Relaxed surfaces of Zn3Ga4N6 (Pnnm)

Miller indices refer to the conventional cell with roughly a = 4.5 Å, b = 22.5 Å, c = 3.2 Å. A slab's termination, or an adsorbate's site, needn't be the most stable one. Unless it was free, the lattice is the bulk crystal's, which may come from another functional.

A (010) slab (16 Ga, 24 N and 12 Zn atoms), relaxed in r2SCAN:
52
Lattice="5.5767 0 0 1.8088 5.2752 0 0 0 36.0088" pbc="T T F"
Zn 0.408 0.291 7.441
N 1.905 1.361 7.386
Zn 2.936 0.134 8.409
Zn 1.079 2.734 8.409
N 6.523 4.66 8.47
Ga 0.008 0.006 10.107
N 5.566 1.972 10.105
N 3.671 4.626 10.105
Ga 3.89 2.779 10.319
Ga 2.809 0.015 11.678
N 2.771 1.979 11.667
Ga 0.925 2.653 11.678
N 6.459 4.613 11.694
Ga 0.018 0.013 13.257
N 5.568 1.982 13.287
Ga 3.72 2.657 13.284
N 3.681 4.624 13.287
N 2.763 1.974 14.829
N 6.457 4.612 14.831
Ga 2.842 0.036 14.86
Ga 0.956 2.677 14.86
Zn 0.175 0.125 16.218
Zn 3.869 2.763 16.224
N 5.644 2.039 16.508
N 3.759 4.677 16.508
Zn 2.789 0 18.004
Zn 0.904 2.638 18.004
N 3.626 0.599 19.501
N 1.743 3.236 19.501
Zn 3.518 2.513 19.791
Zn 7.209 5.149 19.785
Ga 6.427 2.602 21.149
Ga 4.546 5.236 21.149
N 0.93 0.664 21.18
N 4.621 3.301 21.177
N 3.701 0.655 22.722
N 1.82 3.289 22.722
Ga 7.358 5.256 22.725
Ga 3.675 2.625 22.752
N 0.922 0.659 24.342
Ga 6.46 2.623 24.33
N 4.619 3.3 24.314
Ga 4.577 5.26 24.33
Ga 7.188 5.134 25.69
N 3.703 0.666 25.904
Ga 3.684 2.632 25.902
N 1.831 3.287 25.904
N 4.555 3.253 27.539
Zn 6.333 2.504 27.6
Zn 4.422 5.179 27.6
N 1.787 1.277 28.623
Zn 3.285 2.346 28.568

A (010) slab (16 Ga, 24 N and 12 Zn atoms), relaxed in r2SCAN with the first 30 atoms held:
52
Lattice="5.5767 0 0 1.8088 5.2752 0 0 0 34.6588" pbc="T T F"
Ga 0.051 0.036 11.894
N 5.55 1.973 11.933
Ga 3.744 2.674 11.894
N 3.666 4.61 11.933
Ga 2.805 0.012 13.504
N 2.772 1.98 13.462
Ga 0.921 2.65 13.504
N 6.465 4.618 13.462
Ga 0.017 0.012 15.044
Ga 3.71 2.65 15.044
N 5.561 1.98 15.086
N 3.677 4.618 15.086
N 2.762 1.973 16.615
N 6.454 4.61 16.615
Ga 2.839 0.036 16.654
Ga 0.955 2.674 16.654
Zn 0.173 0.123 18.004
Zn 3.865 2.761 18.004
N 5.64 2.037 18.298
N 3.756 4.674 18.298
Zn 2.788 0 19.791
Zn 0.904 2.638 19.791
N 3.63 0.601 21.284
N 1.746 3.239 21.284
Zn 3.52 2.514 21.578
Zn 7.213 5.152 21.578
Ga 6.43 2.601 22.928
Ga 4.546 5.239 22.928
N 0.931 0.665 22.968
N 4.624 3.303 22.968
N 3.966 2.832 6.809
Zn 5.571 2.042 7.028
Zn 3.738 4.608 7.028
N 1.359 0.971 7.673
Zn 3.029 2.164 8.367
Zn 0.276 0.197 9.018
N 2.849 2.035 10.242
N 6.562 4.687 10.234
Zn 2.979 0.133 10.566
Zn 1.092 2.775 10.566
N 3.699 0.65 24.504
Ga 3.667 2.619 24.517
N 1.815 3.288 24.504
Ga 7.36 5.257 24.517
N 0.929 0.663 26.122
Ga 6.452 2.616 26.139
N 4.621 3.301 26.122
Ga 4.568 5.254 26.139
Ga 3.492 2.494 27.469
Ga 7.185 5.132 27.469
N 3.725 0.669 27.675
N 1.841 3.307 27.675

A (001) slab (32 Ga, 48 N and 24 Zn atoms), relaxed in r2SCAN:
104
Lattice="4.538 0 0 0 22.0688 0 0 0 25.2847" pbc="T T F"
Zn 2.269 11.034 6.82
N 1.036 3.254 6.898
N 1.209 9.572 6.851
N 3.329 12.497 6.851
N 3.502 18.815 6.898
N 1.107 6.407 7.038
N 3.431 15.662 7.038
Ga 2.005 4.832 7.219
Ga 2.072 7.99 7.205
Ga 2.466 14.079 7.205
Ga 2.533 17.236 7.219
Zn 2.303 2.008 7.253
Zn 2.235 20.06 7.253
Zn 0 0 8.464
N 3.52 1.488 8.53
Zn 0.165 9.396 8.474
Zn 4.373 12.673 8.474
N 1.018 20.581 8.53
Ga 0.035 3.196 8.556
N 3.376 4.739 8.604
Ga 4.495 6.369 8.592
N 3.378 7.938 8.624
N 1.16 14.131 8.624
Ga 0.043 15.699 8.592
N 1.162 17.33 8.604
Ga 4.503 18.873 8.556
Zn 2.47 1.798 10.207
N 1.098 3.176 10.193
Ga 2.246 4.781 10.244
N 1.1 6.355 10.239
Ga 2.282 7.951 10.232
N 1.169 9.579 10.195
Zn 2.269 11.034 10.158
N 3.369 12.49 10.195
Ga 2.256 14.118 10.232
N 3.438 15.714 10.239
Ga 2.292 17.288 10.244
N 3.439 18.893 10.193
Zn 2.068 20.27 10.207
Zn 0 0 11.823
N 3.48 1.482 11.81
Ga 0.033 3.136 11.822
N 3.38 4.708 11.831
Ga 4.521 6.309 11.837
Zn 0.183 9.283 11.823
Zn 4.355 12.786 11.823
Ga 0.017 15.76 11.837
N 1.158 17.361 11.831
Ga 4.505 18.933 11.822
N 1.058 20.587 11.81
N 3.361 7.884 11.852
N 1.177 14.185 11.852
N 1.092 3.151 13.433
Ga 2.252 4.726 13.448
Ga 2.286 17.343 13.448
N 3.446 18.918 13.433
Zn 2.452 1.752 13.461
N 1.111 6.327 13.454
Ga 2.302 7.898 13.462
N 1.211 9.553 13.475
Zn 2.269 11.034 13.461
N 3.327 12.516 13.475
Ga 2.236 14.17 13.462
N 3.427 15.742 13.454
Zn 2.086 20.317 13.461
N 3.369 4.68 15.045
Ga 4.515 6.253 15.041
Ga 0.023 15.815 15.041
N 1.169 17.389 15.045
Zn 0 0 15.127
N 3.438 1.455 15.09
Ga 0.013 3.084 15.053
N 3.367 7.858 15.092
Zn 0.201 9.236 15.078
Zn 4.337 12.833 15.078
N 1.171 14.211 15.092
Ga 4.525 18.985 15.053
N 1.1 20.613 15.09
N 1.109 3.096 16.66
Ga 2.226 4.665 16.693
N 1.107 6.296 16.68
Ga 2.304 7.839 16.729
Ga 2.234 14.23 16.729
N 3.431 15.773 16.68
Ga 2.312 17.404 16.693
N 3.429 18.973 16.66
Zn 2.434 1.638 16.81
N 1.251 9.547 16.754
Zn 2.269 11.034 16.821
N 3.287 12.522 16.754
Zn 2.104 20.431 16.81
Zn 0.034 9.026 18.032
Zn 4.504 13.043 18.032
Ga 4.341 3.045 18.08
Ga 4.274 6.202 18.066
Ga 0.264 15.867 18.066
Ga 0.197 19.024 18.08
N 3.376 4.627 18.247
N 1.162 17.442 18.247
N 3.477 1.463 18.434
N 3.305 7.78 18.387
N 1.233 14.288 18.387
N 1.06 20.606 18.434
Zn 0 0 18.465
